Relaxed structures from a DFT study of GaMe3 adsorbed on hydroxylated monoclinic HfO2(001), with 7.6 bridging OH per nm²

They can include metastable forms and reference structures, such as a clean host or a free molecule. Learned potentials proposed many of the starting structures, and made any amorphous part.

A slab (C3GaH25Hf32O72), relaxed in r2SCAN+rVV10 with the first 36 atoms held:
133
Lattice="10.179 0 0 0 10.3684 0 0 0 32" pbc="T T F"
H 3.292 1.962 5
H 8.381 1.962 5.001
H 3.289 7.146 5
H 8.379 7.145 5
O 3.831 1.323 5.473
O 8.92 1.323 5.473
O 3.829 6.508 5.472
O 8.919 6.507 5.472
H 0.565 0.193 5.641
H 5.654 0.192 5.641
H 0.564 5.377 5.64
H 5.653 5.374 5.643
O 4.339 3.885 5.775
O 9.429 3.885 5.775
O 4.34 9.069 5.774
O 9.429 9.069 5.774
O 1.188 0.791 6.1
O 6.277 0.791 6.099
O 1.187 5.975 6.099
O 6.276 5.973 6.1
Hf 2.993 4.966 6.691
Hf 8.083 4.966 6.691
Hf 2.994 10.15 6.691
Hf 8.083 10.15 6.691
Hf 5.069 2.405 6.925
Hf 10.159 2.406 6.925
Hf 5.069 7.59 6.924
Hf 10.158 7.59 6.924
O 1.733 3.438 7.218
O 6.823 3.437 7.218
O 1.733 8.621 7.218
O 6.823 8.621 7.218
O 3.591 1.225 8.029
O 8.681 1.225 8.029
O 3.591 6.409 8.028
O 8.681 6.409 8.028
O 4.034 3.886 8.311
O 9.124 3.887 8.309
O 4.036 9.072 8.311
O 9.123 9.072 8.313
O 0.812 1.646 8.838
O 5.905 1.643 8.837
O 0.815 6.83 8.835
O 5.903 6.829 8.834
Hf 2.463 2.771 9.201
Hf 7.555 2.77 9.203
Hf 2.464 7.957 9.201
Hf 7.55 7.958 9.203
Hf 4.703 0.216 9.657
Hf 9.788 0.217 9.659
Hf 4.697 5.402 9.652
Hf 9.79 5.4 9.651
O 1.299 4.261 9.943
O 6.387 4.257 9.941
O 1.3 9.449 9.938
O 6.392 9.448 9.95
O 3.132 1.328 10.598
O 8.213 1.326 10.614
O 3.128 6.511 10.596
O 8.219 6.51 10.592
O 3.62 3.839 10.875
O 8.713 3.832 10.867
O 3.626 9.022 10.873
O 8.711 9.026 10.88
O 0.358 0.897 11.536
O 5.45 0.9 11.543
O 0.356 6.082 11.533
O 5.452 6.084 11.524
Hf 2.051 4.944 11.819
Hf 7.15 4.953 11.803
Hf 2.058 10.131 11.816
Hf 7.148 10.137 11.832
Hf 4.274 2.396 12.271
Hf 9.375 2.393 12.281
Hf 4.29 7.579 12.268
Hf 9.386 7.591 12.268
O 0.855 3.498 12.618
O 5.942 3.513 12.621
O 0.877 8.679 12.603
O 5.974 8.667 12.608
O 2.699 1.276 13.17
O 7.787 1.29 13.219
O 2.714 6.46 13.166
O 7.806 6.473 13.16
O 3.164 3.942 13.438
O 8.261 3.956 13.409
O 3.182 9.128 13.433
O 8.283 9.162 13.455
O 4.98 1.769 14.262
O 10.073 1.754 14.277
O 5.011 6.918 14.253
O 10.09 6.955 14.254
Hf 6.742 2.781 14.508
Hf 1.686 7.941 14.53
Hf 6.775 7.924 14.526
Hf 1.668 2.764 14.554
Hf 3.733 0.219 14.79
Hf 8.829 0.223 14.845
Hf 3.742 5.393 14.791
Hf 8.855 5.395 14.762
O 0.519 4.442 15.296
O 5.571 4.407 15.341
O 5.548 9.543 15.273
O 0.478 9.57 15.286
O 2.4 1.308 15.72
H 1.136 5.061 15.742
H 6.213 5.064 15.694
O 7.492 6.444 15.712
O 2.398 6.48 15.714
O 7.337 1.246 15.76
H 1.065 10.137 15.823
H 6.137 10.135 15.781
O 8.081 3.77 15.854
O 2.927 3.848 15.995
O 2.894 9.042 15.992
O 7.996 9.004 15.977
H 3.435 3.206 16.496
H 3.415 8.424 16.51
H 8.464 8.398 16.555
H 7.956 3.645 16.805
H 10.044 1.387 17.065
Ga 7.515 1.222 17.808
H 9.775 10.178 17.843
C 9.481 0.861 17.852
H 6.12 3.47 17.986
H 6.347 9.247 18.033
H 5.156 0.19 18.064
C 6.163 10.263 18.382
C 6.977 3.027 18.501
H 7.752 3.797 18.596
H 9.88 1.286 18.777
H 6.647 2.828 19.525
H 6.141 10.244 19.476

A slab (C3GaH25Hf32O72), relaxed in r2SCAN+rVV10 with the first 36 atoms held:
133
Lattice="10.179 0 0 0 10.3684 0 0 0 32" pbc="T T F"
H 3.292 1.962 5
H 8.381 1.962 5.001
H 3.289 7.146 5
H 8.379 7.145 5
O 3.831 1.323 5.473
O 8.92 1.323 5.473
O 3.829 6.508 5.472
O 8.919 6.507 5.472
H 0.565 0.193 5.641
H 5.654 0.192 5.641
H 0.564 5.377 5.64
H 5.653 5.374 5.643
O 4.339 3.885 5.775
O 9.429 3.885 5.775
O 4.34 9.069 5.774
O 9.429 9.069 5.774
O 1.188 0.791 6.1
O 6.277 0.791 6.099
O 1.187 5.975 6.099
O 6.276 5.973 6.1
Hf 2.993 4.966 6.691
Hf 8.083 4.966 6.691
Hf 2.994 10.15 6.691
Hf 8.083 10.15 6.691
Hf 5.069 2.405 6.925
Hf 10.159 2.406 6.925
Hf 5.069 7.59 6.924
Hf 10.158 7.59 6.924
O 1.733 3.438 7.218
O 6.823 3.437 7.218
O 1.733 8.621 7.218
O 6.823 8.621 7.218
O 3.591 1.225 8.029
O 8.681 1.225 8.029
O 3.591 6.409 8.028
O 8.681 6.409 8.028
O 4.036 3.888 8.311
O 9.123 3.888 8.314
O 4.034 9.071 8.31
O 9.124 9.071 8.308
O 0.815 1.646 8.835
O 5.903 1.645 8.834
O 0.812 6.83 8.837
O 5.905 6.828 8.837
Hf 2.464 2.773 9.202
Hf 7.55 2.774 9.203
Hf 2.462 7.955 9.201
Hf 7.555 7.954 9.203
Hf 4.697 0.217 9.653
Hf 9.79 0.216 9.651
Hf 4.703 5.4 9.657
Hf 9.788 5.402 9.659
O 1.3 4.264 9.939
O 1.3 9.445 9.942
O 6.387 9.442 9.94
O 6.392 4.264 9.95
O 3.129 1.327 10.597
O 8.219 1.326 10.592
O 3.132 6.512 10.598
O 8.213 6.51 10.613
O 3.626 3.837 10.873
O 8.711 3.841 10.881
O 3.62 9.023 10.875
O 8.713 9.016 10.866
O 0.356 0.898 11.533
O 5.452 0.9 11.524
O 0.358 6.081 11.536
O 5.449 6.084 11.543
Hf 2.058 4.947 11.816
Hf 7.148 4.952 11.832
Hf 2.051 10.128 11.819
Hf 7.15 10.137 11.803
Hf 4.29 2.395 12.268
Hf 9.386 2.407 12.269
Hf 4.274 7.58 12.271
Hf 9.375 7.577 12.281
O 0.877 3.495 12.604
O 5.974 3.483 12.607
O 0.855 8.682 12.618
O 5.943 8.697 12.62
O 2.714 1.276 13.166
O 7.806 1.289 13.161
O 2.699 6.46 13.17
O 7.787 6.474 13.219
O 3.182 3.944 13.433
O 3.164 9.126 13.437
O 8.261 9.14 13.409
O 8.283 3.978 13.455
O 5.011 1.734 14.253
O 10.09 1.771 14.254
O 10.073 6.938 14.277
O 4.98 6.953 14.262
Hf 6.775 2.74 14.526
Hf 1.686 2.757 14.53
Hf 6.743 7.965 14.508
Hf 1.669 7.948 14.554
Hf 3.742 0.208 14.791
Hf 8.856 0.211 14.762
Hf 3.733 5.403 14.789
Hf 8.829 5.407 14.845
O 0.477 4.386 15.287
O 5.548 4.359 15.272
O 0.52 9.626 15.295
O 5.571 9.591 15.34
O 2.399 1.296 15.714
O 7.492 1.26 15.712
O 2.4 6.492 15.72
H 1.136 10.245 15.742
H 6.213 10.248 15.694
H 6.137 4.95 15.782
H 1.065 4.953 15.825
O 7.338 6.43 15.759
O 8.081 8.954 15.854
O 7.995 3.82 15.978
O 2.895 3.858 15.992
O 2.927 9.032 15.995
H 3.416 3.24 16.51
H 3.435 8.39 16.496
H 8.463 3.214 16.555
H 7.955 8.831 16.805
H 10.04 6.566 17.069
Ga 7.51 6.406 17.808
H 9.768 4.992 17.853
C 9.475 6.045 17.858
H 6.341 4.063 18.031
H 6.114 8.655 17.982
H 5.15 5.373 18.057
C 6.156 5.079 18.379
C 6.97 8.211 18.5
H 7.744 8.981 18.598
H 9.874 6.473 18.782
H 6.13 5.061 19.472
H 6.636 8.011 19.522

A slab (C3GaH25Hf32O72), relaxed in r2SCAN+rVV10 with the first 36 atoms held:
133
Lattice="10.179 0 0 0 10.3684 0 0 0 32" pbc="T T F"
H 3.292 1.962 5
H 8.381 1.962 5.001
H 3.289 7.146 5
H 8.379 7.145 5
O 3.831 1.323 5.473
O 8.92 1.323 5.473
O 3.829 6.508 5.472
O 8.919 6.507 5.472
H 0.565 0.193 5.641
H 5.654 0.192 5.641
H 0.564 5.377 5.64
H 5.653 5.374 5.643
O 4.339 3.885 5.775
O 9.429 3.885 5.775
O 4.34 9.069 5.774
O 9.429 9.069 5.774
O 1.188 0.791 6.1
O 6.277 0.791 6.099
O 1.187 5.975 6.099
O 6.276 5.973 6.1
Hf 2.993 4.966 6.691
Hf 8.083 4.966 6.691
Hf 2.994 10.15 6.691
Hf 8.083 10.15 6.691
Hf 5.069 2.405 6.925
Hf 10.159 2.406 6.925
Hf 5.069 7.59 6.924
Hf 10.158 7.59 6.924
O 1.733 3.438 7.218
O 6.823 3.437 7.218
O 1.733 8.621 7.218
O 6.823 8.621 7.218
O 3.591 1.225 8.029
O 8.681 1.225 8.029
O 3.591 6.409 8.028
O 8.681 6.409 8.028
O 4.037 3.888 8.31
O 9.123 3.888 8.314
O 4.035 9.071 8.31
O 9.123 9.07 8.309
O 0.813 1.648 8.837
O 5.903 1.645 8.835
O 0.81 6.833 8.84
O 5.905 6.828 8.837
Hf 2.464 2.774 9.201
Hf 7.551 2.774 9.203
Hf 2.463 7.955 9.2
Hf 7.555 7.954 9.203
Hf 4.697 0.217 9.653
Hf 9.79 0.215 9.651
Hf 4.704 5.4 9.657
Hf 9.788 5.402 9.659
O 1.303 4.271 9.933
O 1.302 9.447 9.938
O 6.387 9.441 9.942
O 6.393 4.264 9.95
O 3.13 1.327 10.596
O 8.218 1.325 10.593
O 3.132 6.511 10.598
O 8.213 6.511 10.614
O 3.628 3.838 10.871
O 8.711 3.841 10.88
O 3.622 9.021 10.874
O 8.713 9.017 10.868
O 0.354 0.889 11.532
O 5.451 0.897 11.527
O 0.353 6.075 11.543
O 5.451 6.081 11.544
Hf 2.057 4.944 11.815
Hf 7.151 4.951 11.832
Hf 2.053 10.129 11.816
Hf 7.15 10.138 11.805
Hf 4.29 2.396 12.267
Hf 9.386 2.401 12.266
Hf 4.272 7.576 12.271
Hf 9.376 7.582 12.282
O 0.887 3.474 12.583
O 5.981 3.481 12.608
O 0.861 8.68 12.612
O 5.946 8.69 12.621
O 2.714 1.274 13.163
O 7.804 1.292 13.162
O 2.697 6.459 13.169
O 7.789 6.471 13.221
O 3.181 3.942 13.427
O 3.166 9.125 13.436
O 8.26 9.146 13.416
O 8.296 3.974 13.459
O 5.001 1.744 14.253
O 10.084 1.768 14.252
O 4.981 6.944 14.262
O 10.063 6.966 14.28
Hf 6.774 2.734 14.526
Hf 1.682 2.752 14.523
Hf 6.738 7.964 14.508
Hf 1.667 7.955 14.553
Hf 3.743 0.208 14.789
Hf 8.842 0.216 14.772
Hf 3.727 5.396 14.788
Hf 8.845 5.406 14.831
O 0.522 4.43 15.21
O 5.543 4.364 15.287
O 0.514 9.629 15.297
O 5.569 9.587 15.335
O 7.419 1.21 15.697
O 2.396 1.292 15.711
H 1.103 5.013 15.741
H 6.164 5.035 15.651
O 2.395 6.493 15.719
H 1.132 10.255 15.733
H 6.216 10.267 15.654
O 7.319 6.404 15.76
O 8.06 3.774 15.914
O 8.084 8.933 15.86
O 2.896 3.848 15.988
O 2.926 9.033 15.996
H 3.42 3.22 16.492
H 3.44 8.385 16.483
H 7.942 8.842 16.81
H 7.904 3.721 16.861
H 10.096 6.595 17.025
H 9.866 4.966 17.702
C 9.54 6.007 17.769
Ga 7.567 6.349 17.783
H 6.146 8.561 17.99
H 6.47 3.905 18.136
H 5.283 5.196 18.12
C 6.306 4.947 18.422
C 6.988 8.109 18.524
H 7.765 8.872 18.643
H 9.921 6.38 18.725
H 6.322 4.977 19.515
H 6.631 7.898 19.536

A slab (C3GaH25Hf32O72), relaxed in r2SCAN+rVV10 with the first 36 atoms held:
133
Lattice="10.179 0 0 0 10.3684 0 0 0 32" pbc="T T F"
H 3.292 1.962 5
H 8.381 1.962 5.001
H 3.289 7.146 5
H 8.379 7.145 5
O 3.831 1.323 5.473
O 8.92 1.323 5.473
O 3.829 6.508 5.472
O 8.919 6.507 5.472
H 0.565 0.193 5.641
H 5.654 0.192 5.641
H 0.564 5.377 5.64
H 5.653 5.374 5.643
O 4.339 3.885 5.775
O 9.429 3.885 5.775
O 4.34 9.069 5.774
O 9.429 9.069 5.774
O 1.188 0.791 6.1
O 6.277 0.791 6.099
O 1.187 5.975 6.099
O 6.276 5.973 6.1
Hf 2.993 4.966 6.691
Hf 8.083 4.966 6.691
Hf 2.994 10.15 6.691
Hf 8.083 10.15 6.691
Hf 5.069 2.405 6.925
Hf 10.159 2.406 6.925
Hf 5.069 7.59 6.924
Hf 10.158 7.59 6.924
O 1.733 3.438 7.218
O 6.823 3.437 7.218
O 1.733 8.621 7.218
O 6.823 8.621 7.218
O 3.591 1.225 8.029
O 8.681 1.225 8.029
O 3.591 6.409 8.028
O 8.681 6.409 8.028
O 4.034 3.887 8.312
O 9.125 3.889 8.311
O 4.034 9.072 8.31
O 9.123 9.07 8.31
O 0.814 1.645 8.835
O 5.903 1.645 8.837
O 0.812 6.83 8.838
O 5.903 6.829 8.837
Hf 2.462 2.773 9.203
Hf 7.554 2.772 9.201
Hf 2.464 7.955 9.201
Hf 7.553 7.955 9.203
Hf 4.698 0.217 9.655
Hf 9.79 0.215 9.652
Hf 4.699 5.401 9.655
Hf 9.789 5.402 9.659
O 1.3 4.266 9.943
O 6.391 4.264 9.943
O 1.301 9.442 9.943
O 6.388 9.443 9.944
O 3.13 1.328 10.596
O 8.219 1.323 10.593
O 3.129 6.512 10.599
O 8.214 6.511 10.609
O 3.622 3.841 10.875
O 8.712 3.836 10.869
O 3.625 9.02 10.874
O 8.713 9.021 10.873
O 0.362 0.896 11.527
O 5.445 0.893 11.538
O 0.354 6.083 11.545
O 5.448 6.08 11.538
Hf 2.057 4.95 11.822
Hf 7.146 4.95 11.816
Hf 2.057 10.13 11.817
Hf 7.145 10.134 11.813
Hf 4.285 2.4 12.271
Hf 9.387 2.397 12.262
Hf 4.281 7.579 12.273
Hf 9.376 7.59 12.283
O 0.874 3.494 12.607
O 5.968 3.491 12.604
O 0.857 8.693 12.625
O 5.961 8.669 12.62
O 2.705 1.28 13.166
O 7.808 1.29 13.16
O 2.71 6.468 13.175
O 7.789 6.468 13.209
O 3.176 3.952 13.438
O 8.286 3.956 13.422
O 3.169 9.13 13.43
O 8.255 9.148 13.426
O 4.986 1.77 14.255
O 10.086 1.761 14.261
O 5.003 6.932 14.279
O 10.069 6.965 14.276
Hf 6.772 2.737 14.518
Hf 1.677 2.759 14.543
Hf 6.755 7.953 14.531
Hf 1.673 7.955 14.555
Hf 3.744 0.215 14.781
Hf 8.837 0.216 14.791
Hf 3.735 5.397 14.803
Hf 8.864 5.376 14.774
O 0.522 4.45 15.268
O 5.557 4.372 15.314
O 0.495 9.605 15.338
O 5.592 9.621 15.255
H 6.226 10.284 15.631
O 7.407 1.223 15.687
O 2.396 1.295 15.716
H 6.194 5.031 15.663
H 1.139 5.096 15.684
O 2.35 6.46 15.711
O 7.443 6.4 15.782
H 1.119 10.223 15.776
O 8.083 3.772 15.881
O 8.039 8.97 15.913
O 2.919 3.844 15.997
O 2.948 9.02 15.973
H 3.445 3.203 16.481
H 3.451 8.438 16.554
H 8.402 8.52 16.684
H 7.908 3.741 16.828
H 4.628 6.851 17.371
H 5.444 8.438 17.405
Ga 7.157 6.501 17.834
H 9.695 7.211 17.764
C 5.409 7.447 17.861
H 6.266 4.018 18.04
C 8.838 7.403 18.421
C 6.995 4.651 18.555
H 8.771 8.485 18.576
H 7.939 4.104 18.663
H 5.086 7.572 18.898
H 9.109 6.977 19.391
H 6.618 4.774 19.575

A slab (C3GaH25Hf32O72), relaxed in r2SCAN+rVV10 with the first 36 atoms held:
133
Lattice="10.179 0 0 0 10.3684 0 0 0 32" pbc="T T F"
H 3.292 1.962 5
H 8.381 1.962 5.001
H 3.289 7.146 5
H 8.379 7.145 5
O 3.831 1.323 5.473
O 8.92 1.323 5.473
O 3.829 6.508 5.472
O 8.919 6.507 5.472
H 0.565 0.193 5.641
H 5.654 0.192 5.641
H 0.564 5.377 5.64
H 5.653 5.374 5.643
O 4.339 3.885 5.775
O 9.429 3.885 5.775
O 4.34 9.069 5.774
O 9.429 9.069 5.774
O 1.188 0.791 6.1
O 6.277 0.791 6.099
O 1.187 5.975 6.099
O 6.276 5.973 6.1
Hf 2.993 4.966 6.691
Hf 8.083 4.966 6.691
Hf 2.994 10.15 6.691
Hf 8.083 10.15 6.691
Hf 5.069 2.405 6.925
Hf 10.159 2.406 6.925
Hf 5.069 7.59 6.924
Hf 10.158 7.59 6.924
O 1.733 3.438 7.218
O 6.823 3.437 7.218
O 1.733 8.621 7.218
O 6.823 8.621 7.218
O 3.591 1.225 8.029
O 8.681 1.225 8.029
O 3.591 6.409 8.028
O 8.681 6.409 8.028
O 4.034 3.888 8.312
O 9.123 3.887 8.317
O 4.032 9.07 8.313
O 9.125 9.071 8.311
O 0.818 1.64 8.83
O 5.903 1.645 8.835
O 0.816 6.824 8.832
O 5.903 6.83 8.836
Hf 2.462 2.772 9.202
Hf 7.551 2.772 9.205
Hf 2.461 7.955 9.204
Hf 7.554 7.955 9.202
Hf 4.699 0.216 9.654
Hf 9.791 0.219 9.653
Hf 4.701 5.403 9.655
Hf 9.788 5.403 9.658
O 6.393 4.266 9.944
O 6.388 9.442 9.943
O 1.293 4.253 9.952
O 1.296 9.438 9.953
O 3.129 1.328 10.597
O 8.222 1.328 10.594
O 3.132 6.513 10.598
O 8.219 6.513 10.598
O 3.623 3.84 10.874
O 8.711 3.844 10.894
O 3.62 9.025 10.882
O 8.714 9.024 10.875
O 0.368 0.913 11.527
O 5.449 0.896 11.528
O 0.369 6.098 11.528
O 5.45 6.083 11.541
Hf 2.056 4.949 11.82
Hf 7.142 4.943 11.828
Hf 2.055 10.133 11.826
Hf 7.146 10.133 11.815
Hf 4.286 2.395 12.263
Hf 9.382 2.397 12.278
Hf 4.286 7.586 12.276
Hf 9.378 7.585 12.27
O 0.852 3.527 12.639
O 5.97 3.477 12.598
O 0.852 8.703 12.639
O 5.949 8.694 12.626
O 2.714 1.283 13.173
O 7.804 1.275 13.161
O 2.708 6.468 13.173
O 7.808 6.456 13.169
O 3.177 3.949 13.435
O 8.259 9.123 13.434
O 8.264 3.931 13.49
O 3.171 9.137 13.45
O 10.108 1.741 14.25
O 5.004 1.751 14.251
O 10.09 6.932 14.272
O 4.99 6.96 14.27
Hf 6.753 2.745 14.539
Hf 1.687 2.757 14.543
Hf 6.76 7.957 14.538
Hf 1.683 7.947 14.557
Hf 3.744 0.218 14.811
Hf 8.857 0.205 14.779
Hf 3.74 5.408 14.789
Hf 8.835 5.415 14.797
O 5.606 4.45 15.232
O 5.575 9.585 15.339
O 0.442 4.357 15.375
O 0.484 9.572 15.359
O 2.379 1.289 15.716
O 7.556 1.32 15.699
H 6.197 5.113 15.652
O 2.395 6.486 15.723
O 7.476 6.475 15.707
H 1.101 10.174 15.823
H 1.062 4.924 15.874
H 6.179 10.15 15.857
O 2.928 3.852 15.979
O 2.924 9.035 16.004
O 8 9.035 15.987
O 7.959 3.857 16.111
H 8.632 3.208 16.36
H 3.437 8.403 16.513
H 8.507 8.415 16.515
H 3.39 3.263 16.584
H 5.101 2.261 16.756
C 5.513 2.251 17.77
H 5.23 5.666 17.776
H 5.922 1.255 17.949
Ga 6.874 3.678 18.096
H 6.827 6.278 18.232
C 6.112 5.473 18.396
H 8.943 2.201 18.523
H 4.671 2.406 18.454
H 9.329 3.891 18.9
C 8.554 3.123 18.966
H 5.776 5.525 19.437
H 8.39 2.917 20.027
